Relaxed structures from a DFT study of one Co atom on free-standing monolayer 1T-SnS2 with two S vacancies, one in each face and as close as they can be

They can include metastable forms and reference structures, such as a clean host or a free molecule. Learned potentials proposed many of the starting structures, and made any amorphous part.

A slab (CoS30Sn16, net moment 3 μB), relaxed in r2SCAN+rVV10:
47
Lattice="14.6204 0 0 -7.3102 12.6617 0 0 0 17" pbc="T T F"
S 0.951 2.711 6.843
S -4.491 12.137 6.843
S 4.587 8.912 6.945
S 2.698 12.185 6.945
S 11.884 2.629 7.002
S 4.675 2.704 6.989
S -0.916 5.794 6.985
S 2.783 5.81 6.974
S 10.066 5.817 7.042
S -2.754 8.979 6.985
S 0.909 8.971 6.951
S 8.215 8.985 7.002
S -0.891 12.174 6.975
S 8.313 2.658 7.103
S 6.454 5.878 7.103
Sn -0.83 1.659 8.275
Sn 2.85 1.65 8.328
Sn 4.381 10.975 8.317
Sn -6.293 11.121 8.275
Sn 0.948 4.764 8.418
Sn -0.907 7.922 8.429
Sn 2.724 7.888 8.426
Sn -2.715 11.108 8.419
Sn 0.879 11.084 8.427
Sn 6.468 1.611 8.507
Sn -2.72 4.762 8.487
Sn 4.625 4.803 8.506
Sn -4.551 7.933 8.487
Sn 10.146 1.555 8.609
Sn 8.26 4.774 8.552
Sn 6.416 8.017 8.609
Co 6.293 12.079 9.237
S 4.614 0.529 9.904
S -0.84 3.624 9.868
S 2.76 3.739 9.904
S 0.91 6.847 9.899
S -2.712 6.88 9.936
S -0.93 10.033 9.899
S 2.698 10.003 9.862
S -4.596 10.13 9.868
S 8.237 0.499 9.964
S 6.418 3.711 9.989
S 10.12 3.729 10
S 4.546 6.891 9.964
S 8.285 6.907 10
S 11.811 0.36 10.157
S 6.214 10.056 10.157

A slab (CoS30Sn16, net moment 3 μB), relaxed in r2SCAN+rVV10:
47
Lattice="14.6204 0 0 -7.3102 12.6617 0 0 0 17" pbc="T T F"
S 1.187 2.972 6.571
S 11.67 2.796 6.814
Sn -0.775 1.433 6.911
S -0.935 5.887 7.105
S 2.827 5.955 7.123
S 4.556 2.632 7.211
S 8.209 2.639 7.198
S 10.015 5.906 7.209
S -4.58 12.081 7.191
S -0.909 12.148 7.239
S 6.426 5.892 7.251
S -2.789 9.011 7.28
S 0.922 9.011 7.271
S 2.824 12.029 7.318
S 4.601 9.113 7.407
S 8.132 9.191 7.453
Sn 0.958 4.741 8.401
Sn 10.139 1.563 8.539
Sn -2.692 4.708 8.499
Sn 2.556 1.609 8.556
Sn 4.587 4.757 8.624
Sn 6.373 1.606 8.695
Sn 8.255 4.748 8.652
Sn -0.936 7.936 8.694
Sn 2.708 7.889 8.739
Sn 0.858 11.108 8.735
Sn -2.781 11.153 8.703
Sn 6.404 7.932 8.844
Sn -4.584 7.961 8.762
Sn -6.393 11.258 9.008
Sn 4.425 10.934 9.121
Co -0.237 1.093 9.387
S -0.706 3.284 9.639
S 12.22 0.537 9.899
S 10.2 3.628 10.019
S 2.715 3.789 10.01
S 4.506 0.589 10.125
S 8.302 0.572 10.121
S 6.436 3.725 10.127
S -2.712 6.767 10.109
S 0.861 6.755 10.07
S 4.541 6.812 10.184
S 8.271 6.813 10.211
S -0.969 10.047 10.173
S -4.553 10.08 10.283
S 2.56 9.943 10.35
S 6.311 9.921 10.429

A slab (CoS30Sn16, net moment 1 μB), relaxed in r2SCAN+rVV10:
47
Lattice="14.6204 0 0 -7.3102 12.6617 0 0 0 17" pbc="T T F"
S 4.765 2.751 6.813
S 4.578 8.751 6.803
S 2.556 12.252 6.805
S 0.929 2.593 6.909
S 2.731 5.761 6.936
S 0.846 8.93 6.885
S -0.956 12.147 6.936
S -4.598 12.17 6.906
S -0.951 5.762 6.982
S 10.06 5.809 7.042
S -2.796 8.957 6.981
S 11.928 2.591 7.051
S 8.336 2.654 7.07
S 6.466 5.893 7.069
S 8.207 9.037 7.05
Sn 4.461 11.018 7.878
Sn 2.963 1.711 8.074
Sn 2.713 7.901 8.347
Sn 0.888 11.062 8.348
Sn 6.48 1.596 8.43
Sn 0.918 4.753 8.413
Sn 4.622 4.815 8.43
Sn -0.928 7.906 8.41
Sn -2.736 11.081 8.412
Sn -0.888 1.622 8.467
Sn 11.87 4.74 8.504
Sn 8.246 4.762 8.536
Sn 10.039 7.912 8.503
Sn -6.35 11.084 8.467
Sn 10.126 1.512 8.601
Sn 6.372 8.015 8.599
Co 6.177 12.01 9.287
S 2.82 10.069 9.641
S 4.479 0.592 9.785
S 2.752 3.583 9.785
S 8.174 0.467 9.917
S -0.849 3.671 9.927
S 6.364 3.675 9.924
S 4.492 6.847 9.916
S -2.72 6.872 9.935
S 0.915 6.863 9.864
S -0.91 10.024 9.864
S -4.556 10.093 9.926
S 10.082 3.696 9.995
S 8.241 6.885 9.994
S 11.725 0.403 10.197
S 6.215 9.956 10.194

A slab (CoS30Sn16, net moment 3 μB), relaxed in r2SCAN+rVV10:
47
Lattice="14.6204 0 0 -7.3102 12.6617 0 0 0 17" pbc="T T F"
S 4.768 2.755 6.809
S 4.577 8.754 6.802
S 2.558 12.252 6.802
S 0.928 2.596 6.909
S 2.731 5.762 6.935
S 0.846 8.932 6.882
S -0.956 12.149 6.935
S -4.599 12.171 6.908
S -0.951 5.763 6.98
S 10.062 5.811 7.04
S -2.797 8.961 6.98
S 11.933 2.591 7.052
S 8.337 2.656 7.067
S 6.466 5.895 7.067
S 8.208 9.043 7.052
Sn 4.461 11.019 7.878
Sn 2.966 1.715 8.068
Sn 2.714 7.903 8.344
Sn 0.889 11.064 8.344
Sn 6.481 1.598 8.429
Sn 0.918 4.755 8.413
Sn 4.623 4.817 8.429
Sn -0.928 7.907 8.407
Sn -2.736 11.083 8.413
Sn -0.885 1.623 8.472
Sn 11.871 4.741 8.502
Sn 8.248 4.764 8.534
Sn 10.039 7.914 8.502
Sn -6.35 11.087 8.472
Sn 10.127 1.513 8.598
Sn 6.372 8.017 8.598
Co 6.176 12.009 9.293
S 2.819 10.071 9.639
S 4.477 0.597 9.782
S 2.754 3.583 9.782
S 8.174 0.469 9.914
S -0.848 3.674 9.928
S 6.366 3.678 9.922
S 4.491 6.848 9.914
S -2.719 6.873 9.933
S 0.916 6.866 9.862
S -0.908 10.026 9.862
S -4.554 10.094 9.928
S 10.083 3.698 9.993
S 8.242 6.886 9.992
S 11.724 0.406 10.198
S 6.212 9.954 10.198

A slab (CoS30Sn16, net moment 3 μB), relaxed in r2SCAN+rVV10:
47
Lattice="14.6204 0 0 -7.3102 12.6617 0 0 0 17" pbc="T T F"
S -4.037 12.123 6.272
S 8.284 8.73 6.558
S 4.735 2.736 6.674
S -2.561 8.78 6.81
S 6.369 5.876 6.912
S -0.612 12.148 6.864
S 2.783 5.888 6.979
S 8.348 2.627 7.085
S -1.115 5.712 7.129
S 10.124 5.682 7.075
S 0.996 8.971 7.075
S 4.546 9.25 7.25
S 0.627 1.665 7.408
Sn -5.951 10.998 7.387
S 2.891 12.235 7.411
S 11.941 2.499 7.669
Sn 2.979 1.549 7.908
Sn -2.56 10.994 8.066
Sn 6.404 1.604 8.311
Sn -4.488 7.888 8.274
Sn 6.412 7.996 8.279
Sn 4.548 4.805 8.368
Sn 8.171 4.83 8.486
Sn -0.859 7.829 8.482
Sn 2.754 7.871 8.535
Sn 0.877 4.621 8.6
Sn 0.909 11.06 8.587
Co 7.29 12.574 8.588
Sn 11.835 4.779 8.81
Sn 9.878 1.689 8.904
Sn 4.322 11.165 9.14
S -4.606 10.146 9.379
S 4.447 0.434 9.547
Sn 13.282 1.656 9.683
S 2.96 3.373 9.735
S 6.639 10.765 9.674
S 6.298 3.7 9.822
S 8.199 7.145 9.805
S 4.659 6.916 9.902
S -0.992 9.994 9.857
S 7.923 0.547 10.05
S 0.936 6.856 9.998
S -2.818 7.02 9.994
S 9.856 3.887 10.208
S 2.546 9.887 10.235
S -1.1 3.902 10.551
S 11.269 0.55 10.728

A slab (CoS30Sn16, net moment 3 μB), relaxed in r2SCAN+rVV10:
47
Lattice="14.6204 0 0 -7.3102 12.6617 0 0 0 17" pbc="T T F"
S 1.041 2.696 6.574
S 4.805 2.765 6.661
S 11.731 2.71 6.77
S -0.929 5.845 6.794
S 2.794 5.847 6.82
S 2.65 12.246 6.828
S 8.287 2.693 6.924
S -2.783 8.987 6.939
S 0.962 8.99 6.897
Co 4.385 10.973 6.881
S -4.59 12.12 6.901
S -0.897 12.137 6.871
S 6.484 5.931 6.982
S 10.03 5.921 6.962
S 4.651 8.856 6.965
S 8.158 9.274 7.331
Sn 2.962 1.694 7.848
Sn 13.659 1.432 7.891
Sn 0.924 4.704 8.15
Sn 6.464 1.604 8.312
Sn -2.713 4.747 8.296
Sn 4.621 4.788 8.292
Sn -0.901 7.917 8.328
Sn 10.082 1.603 8.427
Sn 8.255 4.782 8.415
Sn 2.74 7.885 8.386
Sn -2.733 11.117 8.353
Sn 0.916 11.093 8.355
Sn -4.551 7.966 8.515
Sn 6.416 7.951 8.623
Sn -6.329 11.233 9.054
Sn 4.597 11.102 9.289
S -0.823 3.482 9.531
S 2.726 3.534 9.576
S 4.513 0.633 9.677
S 0.906 6.756 9.743
S 8.198 0.542 9.828
S 6.385 3.693 9.802
S 10.107 3.728 9.839
S -2.655 6.801 9.828
S -0.89 10.035 9.796
S 4.509 6.752 9.891
S 8.271 6.838 9.979
S 2.557 9.928 10.009
S 11.766 0.695 10.133
S -4.319 9.983 10.061
S 6.303 9.788 10.426

A slab (CoS30Sn16, net moment 3 μB), relaxed in r2SCAN+rVV10:
47
Lattice="14.6204 0 0 -7.3102 12.6617 0 0 0 17" pbc="T T F"
Sn 13.311 0.835 6.682
S 11.676 2.819 6.754
S 4.69 2.748 6.909
S 8.218 2.67 7.004
S 2.766 12.133 7.031
S -4.493 12.152 7.016
S -0.881 5.829 7.085
S 2.685 5.755 7.118
S 6.419 5.899 7.115
S 10.059 5.912 7.092
S -2.757 8.977 7.097
S 0.928 8.953 7.095
S -0.877 12.14 7.052
S 4.58 8.89 7.153
S 8.157 9.203 7.321
S 0.696 2.369 7.383
Sn 2.976 1.607 8.219
Sn 10.103 1.604 8.383
Sn 6.485 1.594 8.488
Sn -2.695 4.749 8.509
Sn 4.601 4.774 8.522
Sn 8.259 4.777 8.513
Sn -2.741 11.094 8.514
Sn 0.935 11.094 8.514
Sn -0.924 7.942 8.562
Sn 2.738 7.898 8.58
Sn -4.587 7.976 8.617
Sn 0.878 4.788 8.657
Sn 6.405 7.932 8.696
Sn 4.585 10.996 8.728
Sn -6.481 11.227 8.976
Co -0.606 1.604 9.125
S 12.116 0.692 9.772
S 4.569 0.594 9.92
S 8.308 0.559 9.945
S 2.748 3.518 9.895
S 10.106 3.643 9.918
S -0.911 3.704 10.021
S 6.415 3.674 9.962
S -2.733 6.868 10.01
S -0.902 10.068 9.992
S 4.522 6.775 10.063
S 8.255 6.822 10.073
S 0.924 6.906 10.064
S 2.695 10.032 10.057
S -4.487 10.065 10.119
S 6.3 9.845 10.318

A slab (CoS30Sn16, net moment 3 μB), relaxed in r2SCAN+rVV10:
47
Lattice="14.6204 0 0 -7.3102 12.6617 0 0 0 17" pbc="T T F"
S -4.377 12.157 6.627
S 0.919 2.781 6.667
S 2.926 5.968 6.845
S 4.723 2.73 6.923
S -1.075 5.831 6.884
S 8.17 8.747 6.885
S -2.76 8.96 6.918
S 0.947 9.031 7.023
S -0.795 12.157 6.989
S 8.323 2.609 7.149
S 10.108 5.686 7.12
S 6.424 5.786 7.13
S 4.575 9.122 7.199
S 2.915 12.078 7.336
S 12.011 2.406 7.352
Sn 0.975 4.954 7.905
Sn 8.084 11.102 7.924
Sn 2.829 1.559 7.977
Sn -2.77 11.113 8.312
Sn -0.952 7.948 8.408
Sn 10.033 7.922 8.429
Sn 6.418 1.583 8.511
Sn 2.728 7.899 8.493
Sn -2.664 4.699 8.638
Sn 4.596 4.731 8.558
Sn 8.259 4.744 8.607
Sn 6.396 7.923 8.578
Sn 0.856 11.071 8.567
Sn 10.039 1.567 8.732
Sn 13.629 1.428 9.046
Co 1.066 2.841 9.132
Sn 4.373 10.898 9.057
S -4.76 10.212 9.63
S 0.848 6.75 9.746
S 4.491 0.533 9.77
S -2.752 6.933 9.931
S -1.048 10.036 9.899
S 6.431 3.663 10.023
S 2.722 3.967 10.007
S 4.544 6.866 9.986
S 8.269 6.906 10.001
S 8.149 0.499 10.075
S 10.088 3.706 10.122
S -0.82 3.758 10.148
S 6.401 10.011 10.069
S 2.493 9.856 10.204
S 11.745 0.414 10.373

A slab (CoS30Sn16, net moment 3 μB), relaxed in r2SCAN+rVV10:
47
Lattice="14.6204 0 0 -7.3102 12.6617 0 0 0 17" pbc="T T F"
S -4.229 11.871 6.262
S 4.934 2.842 6.762
S 8.112 8.78 7.038
S -2.705 8.825 7.055
S -0.771 12.142 7.12
Sn 3.096 1.405 7.164
S 10.081 5.678 7.307
S 2.666 5.85 7.309
S 6.389 5.8 7.303
S 0.922 8.981 7.335
S 0.963 2.538 7.415
S 8.435 2.607 7.361
S -0.912 5.715 7.374
S 4.487 9.093 7.461
S 2.958 12.129 7.6
S 12.189 2.373 7.839
Sn 8.097 11.142 8.078
Sn -2.778 11.038 8.275
Sn 6.441 1.605 8.578
Sn 9.998 7.909 8.558
Sn -0.962 7.918 8.723
Sn 6.352 7.927 8.732
Sn 4.506 4.756 8.763
Sn 8.208 4.753 8.775
Sn 2.69 7.887 8.829
Sn 0.848 11.081 8.822
Sn -2.731 4.736 8.943
Sn 0.912 4.791 8.865
Sn 10.094 1.582 9.061
Sn 4.353 10.966 9.315
Co 2.12 1.637 9.441
S 4.112 0.599 9.571
Sn -0.787 1.562 9.719
S -4.73 10.22 9.685
S -1.163 10.116 10.064
S 6.481 10.124 10.138
S 6.355 3.611 10.153
S 8.216 6.927 10.155
S -2.838 7.017 10.185
S 8.061 0.543 10.275
S 2.658 3.674 10.256
S 0.825 6.923 10.27
S 4.553 6.874 10.256
S 9.965 3.756 10.383
S 2.518 9.901 10.493
S -0.897 3.944 10.561
S 11.688 0.43 10.738

A slab (CoS30Sn16, net moment 3 μB), relaxed in r2SCAN+rVV10:
47
Lattice="14.6204 0 0 -7.3102 12.6617 0 0 0 17" pbc="T T F"
S 1.011 2.91 6.505
S -4.427 11.932 6.828
S 4.82 2.792 7.011
S 11.783 2.725 7.232
S 2.742 5.928 7.25
S 9.896 5.953 7.205
S 6.407 5.951 7.319
S -2.763 8.937 7.336
S -0.889 12.159 7.326
S 8.251 2.652 7.351
S -0.922 5.706 7.37
S 0.87 8.975 7.403
S 4.521 9.152 7.526
S 8.111 9.2 7.499
S 2.742 12.062 7.466
Sn 2.759 1.562 7.568
Sn 13.844 1.254 7.78
Sn 11.664 4.862 8.512
Sn 1.019 4.559 8.633
Sn 4.6 4.833 8.67
Sn -2.828 11.147 8.686
Sn 6.343 1.617 8.767
Sn 10.066 1.554 8.826
Sn 8.18 4.78 8.764
Sn 9.98 8.018 8.805
Sn -0.948 7.914 8.856
Sn 2.656 7.873 8.877
Sn 6.359 8.027 8.92
Sn 0.814 11.096 8.874
Sn -6.403 11.291 9.101
Sn 4.32 10.994 9.259
S 0.187 2.416 9.839
Co 2.361 1.717 9.941
S 4.295 0.648 10.106
S 11.92 0.547 10.199
S 6.39 3.731 10.203
S 10.138 3.75 10.184
S 2.909 3.864 10.179
S 0.811 6.723 10.233
S -2.805 6.779 10.193
S 8.143 0.58 10.287
S 4.554 6.872 10.273
S 8.225 6.862 10.271
S -4.508 10.033 10.314
S -1.043 10.071 10.264
S 2.489 9.914 10.483
S 6.283 10.035 10.495

A slab (CoS30Sn16, net moment 3 μB), relaxed in r2SCAN+rVV10:
47
Lattice="14.6204 0 0 -7.3102 12.6617 0 0 0 17" pbc="T T F"
S -4.13 12.027 6.229
S 8.364 8.62 6.527
S 4.61 2.768 6.7
S -2.525 8.728 6.779
S -0.758 12.148 6.826
S 4.611 9.101 6.904
S 6.379 5.917 6.977
S 0.977 8.971 7.011
S 8.272 2.713 7.103
S 10.203 5.621 7.055
S 2.64 5.861 7.111
S 2.602 12.425 7.1
S -0.829 5.541 7.282
Sn -6.03 10.891 7.374
S 0.476 1.436 7.561
S 12.006 2.455 7.736
Sn 2.855 1.451 7.811
Sn -2.594 10.981 8.043
Sn -4.464 7.831 8.243
Sn 6.327 1.627 8.311
Sn 4.639 11.319 8.297
Sn 4.542 4.869 8.395
Sn 2.851 8.047 8.447
Sn 6.464 8.148 8.389
Sn 8.155 4.846 8.485
Sn -0.829 7.891 8.478
Sn 0.953 11.141 8.467
Co 7.067 12.241 8.655
Sn 11.84 4.703 8.83
Sn 9.872 1.662 8.877
Sn 0.899 4.869 8.915
S -4.558 10.119 9.344
S 4.334 0.479 9.518
S 2.725 3.478 9.689
Sn 13.251 1.46 9.834
S 6.231 3.708 9.849
S 8.27 7.032 9.802
S -0.942 10.065 9.803
S 2.883 10.181 9.846
S 6.733 10.29 9.788
S 4.645 6.992 9.883
S 7.848 0.552 9.99
S -2.742 6.985 9.954
S 0.993 7.038 10.091
S 9.805 3.895 10.175
S -0.938 3.904 10.496
S 11.115 0.701 10.771

A slab (CoS30Sn16, net moment 3 μB), relaxed in r2SCAN+rVV10:
47
Lattice="14.6204 0 0 -7.3102 12.6617 0 0 0 17" pbc="T T F"
S -4.467 12.213 6.572
S 4.784 2.776 6.66
S 4.607 8.831 6.826
S 8.199 8.801 6.768
S -2.726 8.931 6.793
S -0.863 12.155 6.82
S 0.878 2.623 6.903
S -0.932 5.755 6.938
S 2.739 5.814 6.869
S 6.462 5.828 6.923
S 0.943 8.998 6.897
Co 4.37 10.971 6.88
S 8.366 2.646 6.982
S 10.131 5.722 6.961
S 2.671 12.259 6.966
S 12.096 2.425 7.331
Sn 2.936 1.715 7.847
Sn 8.057 11.11 7.887
Sn -2.787 11.107 8.149
Sn 6.444 1.605 8.292
Sn 4.608 4.794 8.311
Sn -4.569 7.936 8.295
Sn -0.917 7.92 8.327
Sn 0.938 4.735 8.353
Sn 8.256 4.756 8.414
Sn 2.742 7.906 8.353
Sn 6.417 7.928 8.425
Sn 0.875 11.09 8.387
Sn -2.7 4.735 8.514
Sn 10.08 1.578 8.625
Sn -0.759 1.562 9.052
Sn 4.589 11.09 9.289
S -4.719 10.205 9.529
S 4.41 0.591 9.576
S 2.792 3.589 9.675
S -1.021 10.066 9.743
S 6.378 3.681 9.801
S 4.556 6.827 9.826
S 0.923 6.871 9.795
S 8.269 6.887 9.838
S -2.761 6.959 9.826
S 8.087 0.527 9.892
S 10.045 3.742 9.978
S 2.553 9.908 10.009
S -0.837 3.926 10.06
S 6.472 9.841 10.13
S 11.612 0.561 10.428

A slab (CoS30Sn16, net moment 3 μB), relaxed in r2SCAN+rVV10:
47
Lattice="14.6204 0 0 -7.3102 12.6617 0 0 0 17" pbc="T T F"
S -4.405 12.134 6.549
S 4.753 2.735 6.638
S 8.193 8.952 6.701
S 6.426 5.843 6.819
S -2.697 8.88 6.777
S -0.831 12.113 6.806
S 8.366 2.611 6.926
S 2.686 5.739 6.873
S 10.14 5.707 6.884
S 0.893 8.93 6.87
S 4.573 9.043 6.874
S -0.909 5.617 6.979
S 2.699 12.187 6.995
S 0.755 2.32 7.095
S 12.157 2.227 7.372
Co 13.823 0.714 7.627
Sn 2.961 1.611 7.862
Sn 8.094 11.144 7.961
Sn -2.736 11.06 8.139
Sn -4.579 7.93 8.225
Sn 6.455 1.578 8.25
Sn 4.594 4.791 8.257
Sn 8.237 4.76 8.298
Sn -0.904 7.865 8.343
Sn 2.76 7.928 8.302
Sn 6.377 7.967 8.29
Sn 0.923 11.048 8.374
Sn 0.911 4.639 8.455
Sn 11.909 4.667 8.5
Sn 4.67 11.239 8.45
Sn 10.053 1.524 8.604
S -4.694 10.197 9.525
S 4.447 0.55 9.579
S 2.815 3.545 9.671
S 6.376 3.686 9.72
S 8.236 6.901 9.711
S -0.984 10.023 9.74
S 0.945 6.85 9.796
S 4.579 6.84 9.754
S -2.79 6.924 9.784
S 2.778 10.013 9.789
S 6.482 9.986 9.801
S 8.063 0.51 9.873
S 10.007 3.739 9.894
Sn 13.747 1.385 10.067
S -0.926 3.942 10.193
S 11.45 0.448 10.451

A slab (CoS30Sn16, net moment 1 μB), relaxed in r2SCAN+rVV10:
47
Lattice="14.6204 0 0 -7.3102 12.6617 0 0 0 17" pbc="T T F"
Sn 13.363 0.843 6.672
S 11.719 2.846 6.744
S 8.179 2.721 6.895
S 2.866 6.044 6.916
S 6.581 5.989 6.858
S -4.376 12.215 6.873
S 4.398 2.779 7.015
S 10.199 5.897 7.016
S -2.64 8.998 7.018
S 8.254 9.014 7.01
S -0.826 12.215 6.961
S 0.958 9.05 7.072
S 4.648 9.177 7.137
S 2.858 12.11 7.059
S 0.613 2.408 7.249
S -0.656 5.786 7.258
Sn 4.734 5.003 8.128
Sn 10.099 1.667 8.276
Sn 2.76 1.474 8.387
Sn 6.449 1.668 8.417
Sn 8.318 4.834 8.387
Sn -2.687 11.145 8.417
Sn -6.471 11.236 8.432
Sn -2.621 4.809 8.519
Sn -4.515 8.023 8.474
Sn 2.748 7.954 8.518
Sn 6.491 8.024 8.53
Sn 0.922 11.167 8.49
Sn -0.857 7.971 8.573
Sn 4.507 10.987 8.849
Sn 1.051 4.761 8.99
Co -0.463 1.838 9.28
S 12.246 0.653 9.56
S 10.076 3.694 9.835
S 6.357 3.828 9.772
S 4.705 0.631 9.875
S 8.352 0.657 9.868
S 4.615 6.816 9.891
S 8.287 6.886 9.925
S -4.59 10.19 9.862
S -2.742 6.97 9.981
S -0.925 10.155 9.95
S 0.971 7.131 10.131
S 2.647 10.068 10.108
S -1.103 3.783 10.216
S 6.355 9.941 10.158
S 1.357 1.128 10.328

A slab (CoS30Sn16, net moment 3 μB), relaxed in r2SCAN+rVV10:
47
Lattice="14.6204 0 0 -7.3102 12.6617 0 0 0 17" pbc="T T F"
S 1.051 2.492 6.465
S -4.382 12.117 6.725
S 4.855 2.688 6.825
S 2.864 5.908 6.848
S -1.128 5.796 6.973
S 8.157 8.786 6.982
S -2.73 8.896 7.048
S 6.454 5.807 7.106
S -0.769 12.085 7.066
S 8.407 2.56 7.202
S 10.091 5.692 7.193
S 0.914 8.968 7.175
S 4.518 9.05 7.313
S 2.936 12.056 7.441
S 12.118 2.445 7.557
Sn 0.91 4.605 7.601
Sn 2.909 1.647 7.911
Sn 8.082 11.115 8.081
Sn 4.614 4.713 8.434
Sn -2.768 11.071 8.395
Sn 6.465 1.538 8.514
Sn 10.008 7.922 8.515
Sn 8.235 4.708 8.63
Sn 2.686 7.809 8.613
Sn -0.933 7.874 8.602
Sn 6.371 7.894 8.634
Sn 0.869 11.032 8.696
Sn 11.865 4.706 8.768
Sn 10.105 1.535 8.856
Sn 4.375 10.894 9.172
Sn -0.772 1.612 9.336
S -4.75 10.186 9.747
S 4.441 0.554 9.754
S 2.769 3.527 9.758
S 6.367 3.627 9.987
Co 0.886 4.54 10.001
S 0.904 6.743 10.029
S 4.52 6.705 10.012
S 8.223 6.86 10.049
S -1.06 10.031 10.022
S 8.135 0.486 10.149
S -2.812 6.925 10.057
S 9.981 3.698 10.211
S 6.363 9.916 10.183
S 2.503 9.841 10.316
S 11.793 0.409 10.462
S -1.135 3.886 10.535

A slab (S30Sn16), relaxed in r2SCAN+rVV10:
46
Lattice="14.6204 0 0 -7.3102 12.6617 0 0 0 17" pbc="T T F"
S 4.736 2.735 6.875
S 4.559 8.757 6.93
S 2.552 12.232 6.931
S 2.706 5.738 7.032
S 0.853 8.934 7.002
S -0.988 12.137 7.032
S 0.883 2.52 7.078
S 12.01 2.51 7.132
S 8.294 2.655 7.051
S -0.934 5.754 7.084
S 10.088 5.825 7.071
S 6.446 5.856 7.05
S -2.794 8.975 7.083
S 8.178 9.148 7.131
S -4.684 12.166 7.076
Sn 2.957 1.707 8.179
Sn 4.645 11.124 8.224
Sn 2.736 7.916 8.442
Sn 0.913 11.074 8.443
Sn 10.074 1.533 8.542
Sn 6.466 1.592 8.475
Sn 0.914 4.714 8.531
Sn 4.611 4.805 8.475
Sn 8.247 4.762 8.509
Sn -0.923 7.908 8.524
Sn 6.364 7.959 8.54
Sn -2.771 11.097 8.529
Sn 11.89 4.713 8.555
Sn 10.025 7.942 8.554
Sn 13.69 1.455 8.724
Sn 8.105 11.131 8.724
S 2.83 10.075 9.789
S 4.498 0.615 9.888
S 2.781 3.589 9.888
S 6.381 3.685 9.943
S 8.189 0.505 9.972
S -0.856 3.638 10.045
S 10.06 3.682 9.981
S 4.532 6.841 9.971
S -2.739 6.861 9.999
S 0.932 6.863 9.956
S 8.218 6.873 9.98
S -0.902 10.039 9.956
S -4.588 10.102 10.044
S 11.791 0.564 10.125
S 6.387 9.932 10.122
